Cd5OTe4 (I-4m2)

Cd5OTe4 was built from Cd5OS4 (I-4m2; itself a constructed crystal) by replacing S by Te.

How was it computed?
Structure relaxed by HSE06 in our DFT code. Relaxed separately: r2SCAN (our DFT code), the machine-learned potential SevenNet-l3i5 and OFR2 (VASP).

Computing times, on virtual CPUs of a shared AMD EPYC server
Method | k-points | One run
HSE06 (our DFT code) | 4×4×4 | 5.1 min on 4 CPUs
r2SCAN (our DFT code) | 6×6×6 | 4.3 min on 1 CPU
OFR2 (VASP) | 6×6×6 | not given
r2SCAN+D3(BJ) (our DFT code) | 6×6×6 | 2.2 min on 1 CPU
RS-DDH (our DFT code) | 3×3×3 | 2 min on 2 CPUs
SevenNet-l3i5 | n/a | 1.2 s on 1 CPU
One run is the wall time to compute the 10-atom cell from scratch, at fixed geometry with those k-points, plus any analysis of its bands, orbitals and charges, which differs between methods. One run of RS-DDH (our DFT code) leaves out the run for its permittivity. Semilocal runs correct the energies, forces and stresses of HSE06 (our DFT code) for a coarse k-mesh, and a single run's time leaves them out.

Spin-orbit coupling is left out of the properties listed below, though the crystal holds Te. OFR2 is an orbital-free form of r2SCAN, made for metals, which takes the density's Laplacian in place of the kinetic energy density. OFR2 typically makes a semiconductor's gap 1.0 eV too narrow. The HSE06 k-mesh is coarse, which can put its gap about 0.05 eV off.

Where are the atoms?
The crystal is tetragonal (I-4m2). Its primitive cell in fractional coordinates:
a, b, c = 4.475, 4.475, 15.375 Å; α, β, γ = 98.37°, 81.63°, 90°
O 0.25 0.25 0.5
Te 0.057 0.443 0.886
Te 0.443 0.057 0.114
Te 0.6706 0.8294 0.6588
Te 0.8294 0.6706 0.3412
Cd 0 0 0
Cd 0.2281 0.7719 0.5438
Cd 0.7719 0.2281 0.4562
Cd 0.3861 0.6139 0.2279
Cd 0.6139 0.3861 0.7721

What is known of its stability?
At 0 K, HSE06 finds no imaginary vibration at the zone centre.

What does the calculation predict?
Property | Method and value
Band gap (eV) | HSE06 gives 1.17, r2SCAN gives 0.85, OFR2 gives 0.61
Formation energy (eV/atom) | HSE06 gives −0.585, r2SCAN gives −0.598, SevenNet-l3i5 gives −0.507
Volume per atom (Å³) | HSE06 gives 30.13, r2SCAN gives 30.02, SevenNet-l3i5 gives 31.41, OFR2 gives 29.43
Bulk modulus (GPa) | SevenNet-l3i5 gives 41
Harmonic-mean electron mass (m_e) | r2SCAN gives 0.082
Harmonic-mean hole mass (m_e) | r2SCAN gives 0.72
Shear modulus (GPa) | SevenNet-l3i5 gives 12
Debye temperature from elasticity (K) | SevenNet-l3i5 gives 156
Highest TO phonon at Γ (cm⁻¹) | HSE06 gives 268, r2SCAN gives 283, SevenNet-l3i5 gives 249

In HSE06 the gap is nearly direct.